Relaxed structures from a DFT study of the aqueous equilibrium C6H14NO4⁺ ⇌ C6H13NO4 + H⁺; ligand, in any protonation state: bicinate

They can include metastable forms and fragments. Learned potentials proposed many of the starting structures.

A dissolved species (6 C, 14 H, 1 N and 4 O atoms, charge +1, singlet), relaxed in B3LYP-D4 in a continuum of water:
25
pbc="F F F"
N 0.133 -0.031 0.047
C 1.018 -0.343 -1.136
C 0.263 -0.459 -2.452
O -0.593 -1.589 -2.556
C 0.889 0.652 1.161
C 1.179 2.109 0.835
O -0.002 2.825 0.498
C -0.591 -1.237 0.544
C -1.874 -0.841 1.239
O -2.394 0.249 1.116
O -2.374 -1.84 1.951
H 1.732 0.483 -1.229
H 1.574 -1.258 -0.89
H 1.021 -0.464 -3.254
H -0.37 0.43 -2.596
H 0.265 0.587 2.061
H 1.814 0.085 1.33
H 1.856 2.202 -0.025
H 1.687 2.548 1.709
H 0.071 -1.811 1.205
H -0.862 -1.865 -0.315
H -0.569 2.898 1.282
H -0.053 -2.394 -2.602
H -0.586 0.646 -0.262
H -3.233 -1.582 2.339

A dissolved species (6 C, 14 H, 1 N and 4 O atoms, charge +1, singlet), relaxed in B3LYP-D4 in a continuum of water:
25
pbc="F F F"
N -0.262 -0.064 -0.273
C -1.515 -0.408 -1.043
C -2.707 -0.599 -0.118
O -2.889 0.519 0.742
C 0.286 -1.265 0.464
C 1.32 -0.938 1.518
O 2.537 -0.524 0.907
C 0.753 0.611 -1.136
C 1.468 1.699 -0.365
O 1.018 2.204 0.644
O 2.584 2.08 -0.967
H -1.314 -1.311 -1.636
H -1.704 0.433 -1.722
H -2.583 -1.477 0.532
H -3.592 -0.776 -0.751
H -0.564 -1.747 0.958
H 0.684 -1.944 -0.302
H 1.471 -1.858 2.109
H 0.937 -0.159 2.198
H 1.449 -0.128 -1.546
H 0.236 1.103 -1.973
H -3.182 1.282 0.22
H 3.136 -0.201 1.596
H 2.985 2.831 -0.487
H -0.551 0.634 0.436

A dissolved species (6 C, 14 H, 1 N and 4 O atoms, charge +1, singlet), relaxed in B3LYP-D4 in a continuum of water:
25
pbc="F F F"
N 0.176 -0.07 0.071
C 1.031 -0.37 -1.138
C 0.25 -0.437 -2.433
O -0.567 -1.602 -2.475
C 0.957 0.61 1.17
C 1.224 2.072 0.849
O 0.027 2.78 0.556
C -0.532 -1.281 0.578
C -1.807 -0.893 1.292
O -2.333 0.195 1.181
O -2.293 -1.897 2.007
H 1.759 0.443 -1.226
H 1.571 -1.302 -0.927
H 0.991 -0.449 -3.251
H -0.363 0.475 -2.546
H 0.359 0.531 2.086
H 1.892 0.049 1.308
H 1.873 2.18 -0.032
H 1.756 2.508 1.71
H 0.144 -1.85 1.23
H -0.811 -1.912 -0.276
H -0.513 2.845 1.36
H -1.091 -1.586 -3.29
H -0.554 0.607 -0.214
H -3.147 -1.644 2.408

A dissolved species (6 C, 14 H, 1 N and 4 O atoms, charge +1, singlet), relaxed in B3LYP-D4 in a continuum of water:
25
pbc="F F F"
N -0.101 0.111 0.077
C 0.832 -0.291 -1.042
C 0.071 -0.623 -2.308
O -0.723 0.508 -2.65
C 0.58 0.933 1.149
C 0.702 2.383 0.708
O -0.556 2.921 0.318
C -0.94 -0.997 0.616
C -0.168 -2.056 1.373
O 1.027 -2.053 1.575
O -0.995 -3.005 1.8
H 1.491 0.567 -1.216
H 1.436 -1.138 -0.701
H -0.56 -1.517 -2.179
H 0.816 -0.848 -3.091
H -0.045 0.862 2.048
H 1.562 0.494 1.357
H 1.365 2.481 -0.163
H 1.15 2.952 1.539
H -1.482 -1.471 -0.212
H -1.689 -0.555 1.288
H -1.122 3.015 1.1
H -1.369 0.252 -3.326
H -0.783 0.759 -0.355
H -0.498 -3.686 2.294

A dissolved species (6 C, 14 H, 1 N and 4 O atoms, charge +1, singlet), relaxed in B3LYP-D4 in a continuum of water:
25
pbc="F F F"
N 0.313 0.19 0.171
C 1.75 0.488 0.533
C 2.641 -0.721 0.342
O 2.1 -1.788 1.115
C 0.13 0.044 -1.322
C -1.182 -0.584 -1.735
O -2.258 0.318 -1.504
C -0.626 1.175 0.786
C -1.892 0.487 1.246
O -2.869 1.352 1.475
O -1.963 -0.708 1.451
H 1.747 0.78 1.591
H 2.086 1.337 -0.076
H 2.721 -1.011 -0.718
H 3.651 -0.44 0.689
H 0.943 -0.598 -1.679
H 0.255 1.047 -1.75
H -1.339 -1.531 -1.19
H -1.095 -0.823 -2.809
H -0.833 1.987 0.081
H -0.154 1.604 1.682
H -3.093 -0.146 -1.667
H 2.514 -2.62 0.843
H -3.649 0.89 1.84
H 0.099 -0.727 0.604

A dissolved species (6 C, 14 H, 1 N and 4 O atoms, charge +1, singlet), relaxed in B3LYP-D4 in a continuum of water:
25
pbc="F F F"
N 0.042 -0.042 0.164
C 1.361 0.506 0.662
C 2.368 -0.619 0.84
O 1.853 -1.66 1.662
C 0.036 -0.303 -1.324
C -1.034 -1.3 -1.712
O -0.815 -2.494 -0.967
C -1.147 0.701 0.671
C -1.231 2.138 0.204
O -2.344 2.703 0.66
O -0.408 2.709 -0.48
H 1.159 0.991 1.627
H 1.721 1.257 -0.05
H 2.623 -1.082 -0.123
H 3.289 -0.184 1.26
H 1.027 -0.702 -1.571
H -0.1 0.653 -1.841
H -0.94 -1.478 -2.798
H -2.045 -0.904 -1.524
H -1.109 0.688 1.77
H -2.058 0.17 0.369
H -1.592 -3.067 -1.049
H 1.773 -1.34 2.575
H -2.392 3.634 0.368
H -0.036 -0.975 0.607

A dissolved species (6 C, 14 H, 1 N and 4 O atoms, charge +1, singlet), relaxed in B3LYP-D4 in a continuum of water:
25
pbc="F F F"
N 0.024 0.005 0.189
C 1.454 0.303 0.584
C 2.245 -0.983 0.7
O 1.584 -1.817 1.648
C -0.143 -0.25 -1.291
C -1.365 -1.098 -1.574
O -1.239 -2.309 -0.835
C -0.967 0.954 0.772
C -0.808 2.386 0.308
O -1.742 3.151 0.862
O 0.043 2.792 -0.454
H 1.414 0.812 1.556
H 1.892 0.976 -0.159
H 2.325 -1.494 -0.273
H 3.264 -0.72 1.031
H 0.762 -0.776 -1.619
H -0.196 0.715 -1.805
H -1.391 -1.287 -2.661
H -2.295 -0.572 -1.302
H -0.862 0.921 1.866
H -1.98 0.608 0.529
H -2.09 -2.771 -0.834
H 1.895 -2.728 1.542
H -1.635 4.077 0.569
H -0.189 -0.899 0.649

A dissolved species (6 C, 14 H, 1 N and 4 O atoms, charge +1, singlet), relaxed in B3LYP-D4 in a continuum of water:
25
pbc="F F F"
N -0.212 0.041 0.219
C 1.116 0.517 0.76
C 2.196 -0.546 0.654
O 1.813 -1.77 1.268
C -0.239 -0.223 -1.278
C -0.138 -1.706 -1.575
O -1.195 -2.366 -0.884
C -1.354 0.874 0.697
C -1.353 2.287 0.154
O -2.355 2.984 0.679
O -0.563 2.728 -0.653
H 0.94 0.775 1.813
H 1.403 1.419 0.209
H 2.43 -0.774 -0.395
H 3.108 -0.13 1.112
H 0.583 0.33 -1.745
H -1.19 0.167 -1.66
H 0.835 -2.116 -1.265
H -0.229 -1.83 -2.668
H -1.326 0.904 1.795
H -2.289 0.379 0.396
H -0.997 -3.313 -0.834
H 1.76 -1.644 2.228
H -2.361 3.889 0.312
H -0.383 -0.878 0.663

A dissolved species with 12 outer waters (6 C, 38 H, 1 N and 16 O atoms, charge +1, singlet), relaxed in B3LYP-D4 in a continuum of water:
61
pbc="F F F"
N 1.8 -0.108 -0.557
C 2.917 -0.166 -1.57
C 2.456 -0.423 -2.998
O 1.964 -1.733 -3.236
C 2.245 0.581 0.715
C 2.282 2.098 0.626
O 0.987 2.68 0.546
C 1.253 -1.463 -0.251
C -0.11 -1.373 0.405
O -0.895 -0.47 0.146
O -0.35 -2.368 1.222
H 3.415 0.81 -1.546
H 3.628 -0.929 -1.222
H 3.322 -0.21 -3.648
H 1.656 0.282 -3.267
H 1.555 0.28 1.513
H 3.241 0.183 0.953
H 2.851 2.44 -0.25
H 2.81 2.456 1.526
H 1.972 -1.998 0.38
H 1.135 -2.01 -1.196
H 0.473 2.487 1.384
H 2.709 -2.385 -3.157
H 1.035 0.456 -0.985
H -1.275 -2.309 1.649
O -6.05 -0.193 4.031
H -5.441 -0.929 4.288
H -6.874 -0.629 3.765
O 4.003 -3.519 -3.255
H 3.827 -4.314 -2.729
H 3.904 -3.802 -4.199
O -1.019 5.035 2.907
H -1.923 5.248 2.63
H -0.452 5.26 2.128
O -2.424 0.525 2.251
H -3.328 0.906 2.108
H -2.047 0.332 1.368
O -2.663 -2.152 2.426
H -2.677 -1.155 2.448
H -3.352 -2.397 1.788
O 1.475 -2.229 -5.883
H 0.592 -2.615 -5.988
H 1.551 -2.012 -4.92
O 0.733 5.405 0.8
H 0.88 4.447 0.611
H 0.351 5.769 -0.013
O -4.259 -2.157 4.764
H -3.665 -2.287 3.992
H -4.662 -3.024 4.922
O -0.288 1.732 -1.694
H 0.047 2.23 -0.913
H -0.913 1.096 -1.306
O 3.586 -3.996 -5.925
H 3.286 -4.888 -6.156
H 2.783 -3.424 -6.002
O -0.375 2.335 2.809
H -0.718 3.253 2.917
H -1.162 1.759 2.676
O -4.974 1.453 2.123
H -5.409 0.844 2.773
H -5.421 1.285 1.28

A dissolved species with 12 outer waters (6 C, 38 H, 1 N and 16 O atoms, charge +1, singlet), relaxed in B3LYP-D4 in a continuum of water:
61
pbc="F F F"
N 1.528 -0.815 0.552
C 2.364 -1.107 -0.666
C 1.583 -1.112 -1.977
O 0.714 -2.219 -2.173
C 2.334 -0.314 1.723
C 3.118 0.965 1.467
O 2.355 2.013 0.892
C 0.724 -2.015 0.941
C -0.545 -1.679 1.703
O -0.676 -0.679 2.394
O -1.465 -2.599 1.541
H 3.113 -0.313 -0.741
H 2.886 -2.059 -0.491
H 2.335 -1.073 -2.783
H 0.972 -0.202 -2.053
H 1.616 -0.165 2.536
H 3.029 -1.117 2.009
H 3.964 0.789 0.788
H 3.542 1.267 2.44
H 1.35 -2.672 1.563
H 0.457 -2.559 0.033
H 1.553 2.226 1.419
H 1.242 -3.049 -2.256
H 0.844 -0.056 0.278
H -2.362 -2.362 2.006
O -1.72 1.052 -3.546
H -1.277 0.322 -4.004
H -2.135 0.637 -2.752
O -0.439 1.021 -0.103
H -0.409 1.582 0.7
H -0.258 1.655 -0.838
O -0.08 2.806 -2.178
H 0.888 2.625 -2.249
H -0.561 2.206 -2.796
O -3.762 -2.054 2.481
H -3.779 -1.845 3.428
H -4.004 -1.202 2.016
O -4.239 0.255 1.18
H -3.764 0.155 0.32
H -3.649 0.819 1.724
O -2.719 -0.008 -1.149
H -1.924 0.36 -0.688
H -2.502 -0.966 -1.261
O -2.327 1.487 2.885
H -1.828 0.643 2.849
H -2.65 1.558 3.796
O -0.885 4.484 -0.119
H -0.614 3.941 -0.896
H -0.462 5.346 -0.251
O 2.227 -4.483 -2.402
H 2.15 -5.063 -1.628
H 1.976 -5.044 -3.153
O -0.077 2.897 1.987
H -0.387 3.562 1.326
H -0.883 2.551 2.429
O -1.909 -2.623 -1.423
H -1.847 -2.862 -0.482
H -0.974 -2.472 -1.698
O 2.583 2.297 -1.831
H 3.167 3.057 -1.97
H 2.5 2.213 -0.85

A dissolved species with 12 outer waters (6 C, 38 H, 1 N and 16 O atoms, charge +1, singlet), relaxed in B3LYP-D4 in a continuum of water:
61
pbc="F F F"
N 2.306 -0.468 1.065
C 2.919 -0.895 -0.247
C 1.888 -0.993 -1.357
O 0.878 -1.962 -1.105
C 3.274 0.221 1.989
C 3.69 1.578 1.429
O 2.578 2.309 0.945
C 1.548 -1.572 1.735
C 0.063 -1.317 1.592
O -0.342 -0.184 1.33
O -0.686 -2.347 1.826
H 3.655 -0.135 -0.53
H 3.441 -1.844 -0.065
H 2.426 -1.223 -2.29
H 1.404 -0.011 -1.485
H 2.742 0.351 2.94
H 4.139 -0.439 2.145
H 4.394 1.465 0.592
H 4.215 2.121 2.232
H 1.781 -1.572 2.81
H 1.832 -2.542 1.319
H 2 2.668 1.676
H 0.994 -2.728 -1.724
H 1.597 0.261 0.851
H -1.707 -2.12 1.762
O -1.384 -0.877 -2.213
H -1.158 0.088 -2.237
H -0.635 -1.291 -1.717
O -3.169 -1.891 1.66
H -3.46 -1.294 2.368
H -3.372 -1.412 0.806
O -2.304 1.589 0.479
H -1.664 0.96 0.868
H -2.974 0.998 0.068
O -1.081 4.084 0.803
H -0.643 4.257 -0.045
H -1.588 3.257 0.652
O -0.931 1.816 -2.025
H -1.377 1.857 -1.152
H 0.001 2.087 -1.85
O -0.773 -2.34 -4.454
H -1.081 -1.763 -3.711
H -1.569 -2.789 -4.776
O -3.605 -0.59 -0.633
H -4.435 -0.772 -1.132
H -2.851 -0.774 -1.248
O 1.04 -3.839 -3.034
H 0.662 -4.7 -2.801
H 0.36 -3.402 -3.607
O 0.871 3.404 2.678
H 0.188 3.694 2.028
H 0.424 2.689 3.188
O -5.948 -1.097 -2.019
H -6.521 -1.731 -1.56
H -6.498 -0.303 -2.12
O -0.524 1.309 3.859
H -0.023 0.772 4.493
H -0.548 0.77 3.047
O 1.692 2.597 -1.607
H 1.818 3.536 -1.806
H 2.03 2.483 -0.685
